Relaxed crystal structures

Ba3Rh2O9 (R-3c), relaxed in r2SCAN:
{"group": "R-3c", "cell": {"a": 10.002, "c": 13.884}, "sites": [["Ba", "18e", 0.3337, 0, 0.25], ["Rh", "12c", 0, 0, 0.1494], ["O", "18e", 0.851, 0, 0.25], ["O", "36f", 0.0007, 0.1625, 0.4132]]}

Ba3Rh2O9 (P63/mmc), relaxed in r2SCAN:
{"group": "P6_3/mmc", "cell": {"a": 5.814, "c": 14.257}, "sites": [["Ba", "2b", 0, 0, 0.25], ["Ba", "4f", "1/3", "2/3", 0.9134], ["Rh", "4f", "1/3", "2/3", 0.1527], ["O", "6h", 0.4826, 0.9652, 0.25], ["O", "12k", 0.1763, 0.3526, 0.0879]]}

Ba3Ru2O9 (Cmcm), relaxed in r2SCAN:
{"group": "Cmcm", "cell": {"a": 5.852, "b": 10.089, "c": 14.277}, "sites": [["Ba", "4c", 0, 0.0315, 0.25], ["Ba", "8f", 0, 0.3561, 0.0911], ["Ru", "8f", 0, 0.3035, 0.6513], ["O", "4c", 0, 0.5507, 0.25], ["O", "8f", 0, 0.144, 0.5988], ["O", "8g", 0.2308, 0.7651, 0.25], ["O", "16h", 0.2263, 0.3858, 0.5854]]}

La2Ti3O9 (Cm), relaxed in r2SCAN:
{"group": "Cm", "cell": {"a": 17.311, "b": 7.777, "c": 10.97, "beta": 108.4}, "sites": [["La", "2a", 0.172, 0, 0.5769], ["La", "2a", 0.3338, 0, 0.4081], ["La", "2a", 0.3366, 0, 0.9158], ["La", "2a", 0.4996, 0, 0.2464], ["La", "2a", 0.5009, 0, 0.7521], ["La", "2a", 0.6653, 0, 0.0728], ["La", "2a", 0.6667, 0, 0.5833], ["La", "2a", 0.8314, 0, 0.4031], ["Ti", "4b", 0.0011, 0.23, -0.0035], ["Ti", "4b", 0.0001, 0.2412, 0.4979], ["Ti", "4b", 0.1639, 0.2409, 0.3204], ["Ti", "4b", 0.1651, 0.243, 0.835], ["Ti", "4b", 0.3352, 0.2562, 0.1542], ["Ti", "4b", 0.3373, 0.2604, 0.6724], ["O", "2a", 0.0025, 0, 0.0199], ["O", "2a", -0.0014, 0, 0.5153], ["O", "2a", 0.1701, 0, 0.3191], ["O", "2a", 0.1743, 0, 0.8039], ["O", "2a", 0.339, 0, 0.1876], ["O", "2a", 0.3299, 0, 0.6855], ["O", "2a", 0.4985, 0, 0.9725], ["O", "2a", 0.5004, 0, 0.472], ["O", "2a", 0.6721, 0, 0.3602], ["O", "2a", 0.6638, 0, 0.8442], ["O", "2a", 0.8283, 0, 0.1537], ["O", "2a", 0.8259, 0, 0.6272], ["O", "4b", 0.083, 0.2976, 0.1644], ["O", "4b", 0.085, 0.2528, 0.9163], ["O", "4b", 0.083, 0.2818, 0.6631], ["O", "4b", 0.0888, 0.2405, 0.4242], ["O", "4b", 0.2538, 0.2209, 0.4916], ["O", "4b", 0.2492, 0.2793, 0.2466], ["O", "4b", 0.2535, 0.2316, -0.0078], ["O", "4b", 0.2433, 0.2624, 0.7282], ["O", "4b", 0.4115, 0.2609, 0.3366], ["O", "4b", 0.4191, 0.2106, 0.0837], ["O", "4b", 0.4151, 0.2503, 0.8328], ["O", "4b", 0.4159, 0.2126, 0.5799]]}

Nd2Ti3O9 (Cm), relaxed in r2SCAN:
{"group": "Cm", "cell": {"a": 17.165, "b": 7.731, "c": 10.906, "beta": 108.31}, "sites": [["Nd", "2a", 0.172, 0, 0.5769], ["Nd", "2a", 0.3329, 0, 0.4115], ["Nd", "2a", 0.3329, 0, 0.9169], ["Nd", "2a", 0.4924, 0, 0.2425], ["Nd", "2a", 0.4959, 0, 0.7517], ["Nd", "2a", 0.6553, 0, 0.0721], ["Nd", "2a", 0.6574, 0, 0.5808], ["Nd", "2a", 0.8221, 0, 0.3972], ["Ti", "4b", -0.0049, 0.2289, -0.0038], ["Ti", "4b", -0.0058, 0.2387, 0.4982], ["Ti", "4b", 0.1582, 0.2391, 0.3199], ["Ti", "4b", 0.1594, 0.2429, 0.8334], ["Ti", "4b", 0.3277, 0.2565, 0.152], ["Ti", "4b", 0.3317, 0.2618, 0.6711], ["O", "2a", -0.0046, 0, 0.0269], ["O", "2a", -0.0098, 0, 0.5243], ["O", "2a", 0.1661, 0, 0.3069], ["O", "2a", 0.1682, 0, 0.7949], ["O", "2a", 0.3337, 0, 0.1952], ["O", "2a", 0.3217, 0, 0.6914], ["O", "2a", 0.4937, 0, 0.9672], ["O", "2a", 0.4955, 0, 0.4608], ["O", "2a", 0.6648, 0, 0.3665], ["O", "2a", 0.6591, 0, 0.8533], ["O", "2a", 0.8237, 0, 0.1427], ["O", "2a", 0.8205, 0, 0.6186], ["O", "4b", 0.0756, 0.3025, 0.1653], ["O", "4b", 0.08, 0.2453, 0.9178], ["O", "4b", 0.0751, 0.2951, 0.6643], ["O", "4b", 0.0857, 0.2274, 0.4294], ["O", "4b", 0.2512, 0.2124, 0.4859], ["O", "4b", 0.2401, 0.2939, 0.2388], ["O", "4b", 0.2497, 0.2205, -0.0121], ["O", "4b", 0.2338, 0.2699, 0.7188], ["O", "4b", 0.403, 0.2686, 0.3395], ["O", "4b", 0.4136, 0.2023, 0.0844], ["O", "4b", 0.4072, 0.2552, 0.8336], ["O", "4b", 0.412, 0.1993, 0.5838]]}

La2Mn3O9 (C2/m), relaxed in r2SCAN:
{"group": "C2/m", "cell": {"a": 16.909, "b": 7.54, "c": 10.665, "beta": 108.6}, "sites": [["La", "4i", 0.0003, 0, 0.2529], ["La", "4i", 0.1667, 0, 0.5795], ["La", "4i", 0.1695, 0, 0.0903], ["La", "4i", 0.3355, 0, 0.9166], ["Mn", "4g", 0, 0.2578, 0], ["Mn", "4h", 0, 0.2709, 0.5], ["Mn", "8j", 0.1631, 0.2584, 0.8245], ["Mn", "8j", 0.1658, 0.2566, 0.3406], ["O", "2a", 0, 0, 0], ["O", "2b", 0, 0.5, 0], ["O", "2c", 0, 0, 0.5], ["O", "2d", 0, 0.5, 0.5], ["O", "4e", 0.25, 0.25, 0], ["O", "4f", 0.25, 0.25, 0.5], ["O", "4i", 0.1621, 0, 0.3279], ["O", "4i", 0.168, 0, 0.8349], ["O", "4i", 0.3287, 0, 0.6723], ["O", "4i", 0.3296, 0, 0.1573], ["O", "8j", 0.083, 0.2268, 0.4163], ["O", "8j", 0.0834, 0.2311, 0.6657], ["O", "8j", 0.0856, 0.2428, 0.1642], ["O", "8j", 0.0871, 0.238, 0.9244], ["O", "8j", 0.2466, 0.26, 0.2414]]}

La2Ti3O9 (P2/m), relaxed in r2SCAN:
{"group": "P2/m", "cell": {"a": 12.306, "b": 7.794, "c": 7.702, "beta": 108.33}, "sites": [["La", "2m", 0.0052, 0, 0.2464], ["La", "2n", 0.0026, 0.5, 0.2534], ["La", "2n", 0.3439, 0.5, 0.4256], ["La", "2n", 0.3444, 0.5, 0.9178], ["Ti", "4o", 0.1764, 0.2422, 0.0869], ["Ti", "4o", 0.1757, 0.2416, 0.5878], ["Ti", "4o", 0.5001, 0.2292, 0.2497], ["O", "2m", 0.1657, 0, 0.0577], ["O", "2m", 0.1382, 0, 0.587], ["O", "2m", 0.4842, 0, 0.2499], ["O", "2n", 0.148, 0.5, 0.0971], ["O", "2n", 0.1781, 0.5, 0.5598], ["O", "2n", 0.5129, 0.5, 0.2493], ["O", "2i", 0, 0.2286, 0], ["O", "2k", 0, 0.2782, 0.5], ["O", "4o", 0.3324, 0.2909, 0.1667], ["O", "4o", 0.3329, 0.2525, 0.6662], ["O", "4o", 0.1577, 0.2338, 0.3277], ["O", "4o", 0.1612, 0.2826, 0.8296], ["O", "2l", 0.5, 0.2806, 0.5], ["O", "2j", 0.5, 0.2678, 0]]}

La2Ti3O9 (I23), relaxed in r2SCAN:
{"group": "I23", "cell": {"a": 9.071}, "sites": [["La", "8c", 0.1962, 0.1962, 0.1962], ["Ti", "12e", 0.3437, 0, 0.5], ["O", "12d", 0.3579, 0, 0], ["O", "24f", 0.3234, 0.9712, 0.2871]]}
